Relaxed structures from a DFT study of Sb at the Σ5 (210)[001] symmetric tilt grain boundary in fcc Cu

They can include metastable forms and reference structures, such as a clean host or a free molecule. Learned potentials proposed many of the starting structures, and made any amorphous part.

A slab (Cu179Sb), relaxed in r2SCAN with the first 30 atoms held:
180
Lattice="10.727 0 0 3.5757 7.9954 0 0 0 36.25" pbc="T T F"
Cu 2.678 0.809 16.051
Cu 6.254 0.809 16.051
Cu 9.829 0.809 16.051
Cu 4.466 4.806 16.051
Cu 8.042 4.806 16.051
Cu 11.617 4.806 16.051
Cu 4.466 2.399 16.594
Cu 8.042 2.399 16.594
Cu 11.617 2.399 16.594
Cu 6.254 6.396 16.594
Cu 9.829 6.396 16.594
Cu 13.405 6.396 16.594
Cu 2.678 3.949 17.728
Cu 6.254 3.949 17.728
Cu 9.829 3.949 17.728
Cu 4.466 7.947 17.728
Cu 8.042 7.947 17.728
Cu 11.617 7.947 17.728
Cu 4.466 2.401 18.861
Cu 8.042 2.401 18.861
Cu 11.617 2.401 18.861
Cu 6.254 6.399 18.861
Cu 9.829 6.399 18.861
Cu 13.405 6.399 18.861
Cu 2.678 0.811 19.405
Cu 6.254 0.811 19.405
Cu 9.829 0.811 19.405
Cu 4.466 4.809 19.405
Cu 8.042 4.809 19.405
Cu 11.617 4.809 19.405
Cu 0.887 1.621 6.489
Cu 4.463 1.621 6.49
Cu 8.039 1.621 6.49
Cu 2.675 5.619 6.49
Cu 6.251 5.619 6.491
Cu 9.826 5.619 6.49
Cu 2.675 3.203 7.163
Cu 6.251 3.203 7.164
Cu 9.826 3.203 7.163
Cu 4.463 7.201 7.164
Cu 8.038 7.201 7.163
Cu 11.614 7.2 7.162
Cu 2.675 0.788 7.912
Cu 6.251 0.787 7.912
Cu 9.827 0.787 7.912
Cu 4.463 4.785 7.913
Cu 8.039 4.785 7.913
Cu 11.614 4.785 7.911
Cu 4.463 2.421 8.767
Cu 8.039 2.421 8.767
Cu 11.614 2.421 8.766
Cu 6.251 6.419 8.767
Cu 9.827 6.419 8.767
Cu 13.403 6.419 8.767
Cu 0.888 0.017 9.561
Cu 4.463 0.017 9.56
Cu 8.04 0.017 9.559
Cu 2.675 4.014 9.559
Cu 6.252 4.015 9.56
Cu 9.827 4.015 9.559
Cu 11.616 5.604 10.35
Cu 2.676 1.606 10.35
Cu 6.253 1.606 10.35
Cu 9.828 1.606 10.351
Cu 4.464 5.603 10.351
Cu 8.04 5.604 10.351
Cu 4.465 3.206 11.157
Cu 8.041 3.206 11.158
Cu 11.616 3.206 11.157
Cu 6.253 7.203 11.158
Cu 9.829 7.204 11.157
Cu 13.404 7.204 11.158
Cu 0.889 0.811 11.953
Cu 4.465 0.811 11.953
Cu 8.041 0.811 11.952
Cu 2.677 4.809 11.951
Cu 6.253 4.809 11.952
Cu 9.829 4.809 11.952
Cu 2.676 2.417 12.756
Cu 6.252 2.417 12.757
Cu 9.829 2.417 12.757
Cu 4.465 6.415 12.757
Cu 8.04 6.415 12.757
Cu 11.616 6.414 12.756
Cu 2.677 0.017 13.564
Cu 6.252 0.017 13.563
Cu 9.828 0.017 13.565
Cu 4.465 4.015 13.563
Cu 8.04 4.015 13.564
Cu 11.616 4.015 13.564
Cu 0.89 1.602 14.328
Cu 4.465 1.602 14.328
Cu 8.04 1.602 14.326
Cu 2.677 5.599 14.326
Cu 6.253 5.599 14.327
Cu 9.829 5.6 14.326
Cu 2.678 3.241 15.163
Cu 6.254 3.241 15.163
Cu 9.829 3.241 15.162
Cu 4.466 7.239 15.163
Cu 8.041 7.239 15.163
Cu 11.617 7.239 15.162
Cu 2.677 3.241 20.296
Cu 6.254 3.242 20.294
Cu 9.831 3.241 20.294
Cu 4.466 7.239 20.295
Cu 8.04 7.239 20.295
Cu 11.617 7.238 20.294
Cu 0.891 1.604 21.132
Cu 4.464 1.602 21.13
Cu 8.041 1.602 21.131
Cu 2.68 5.6 21.136
Cu 6.253 5.6 21.131
Cu 9.828 5.599 21.133
Cu 2.677 0.019 21.894
Cu 6.252 0.017 21.885
Cu 9.829 0.021 21.885
Cu 4.464 4.017 21.887
Cu 8.041 4.018 21.886
Cu 11.618 4.02 21.889
Cu 2.678 2.418 22.706
Cu 6.251 2.418 22.698
Cu 9.827 2.422 22.701
Cu 4.468 6.415 22.706
Cu 8.037 6.416 22.705
Cu 11.616 6.416 22.703
Cu 0.888 0.811 23.505
Cu 4.463 0.813 23.506
Cu 8.039 0.812 23.505
Cu 2.676 4.811 23.515
Cu 6.251 4.809 23.507
Cu 9.827 4.815 23.513
Cu 4.465 3.214 24.294
Cu 8.037 3.214 24.29
Cu 11.615 3.21 24.289
Cu 6.251 7.209 24.305
Cu 9.826 7.212 24.29
Cu 13.404 7.211 24.288
Cu 2.676 1.605 25.112
Cu 6.249 1.612 25.099
Cu 9.828 1.61 25.096
Cu 4.463 5.608 25.111
Cu 8.037 5.611 25.108
Cu 11.615 5.609 25.108
Cu 0.887 0.007 25.905
Cu 4.462 0.005 25.905
Cu 8.039 0.007 25.896
Cu 2.675 3.999 25.903
Cu 6.251 4.009 25.906
Cu 9.825 4.005 25.896
Cu 4.461 2.415 26.697
Cu 8.039 2.419 26.684
Cu 11.613 2.416 26.696
Cu 6.249 6.415 26.712
Cu 9.82 6.421 26.699
Cu 13.407 6.42 26.698
Cu 2.673 0.818 27.507
Cu 6.249 0.832 27.481
Cu 9.825 0.824 27.481
Cu 4.463 4.814 27.491
Cu 8.038 4.815 27.489
Cu 11.611 4.815 27.481
Cu 2.669 3.199 28.334
Cu 6.247 3.198 28.348
Cu 9.832 3.184 28.339
Cu 8.04 7.194 28.349
Cu 11.61 7.186 28.331
Cu 4.462 7.186 28.355
Cu 0.87 1.623 29.113
Cu 4.477 1.629 29.113
Cu 8.036 1.614 29.075
Cu 2.663 5.606 29.079
Cu 6.259 5.595 29.125
Cu 9.826 5.604 29.079
Cu 6.277 0.031 29.764
Cu 9.794 0.029 29.764
Cu 4.448 4.038 29.773
Cu 8.055 4.012 29.769
Cu 11.608 4.041 29.77
Sb 2.677 0.027 30.188
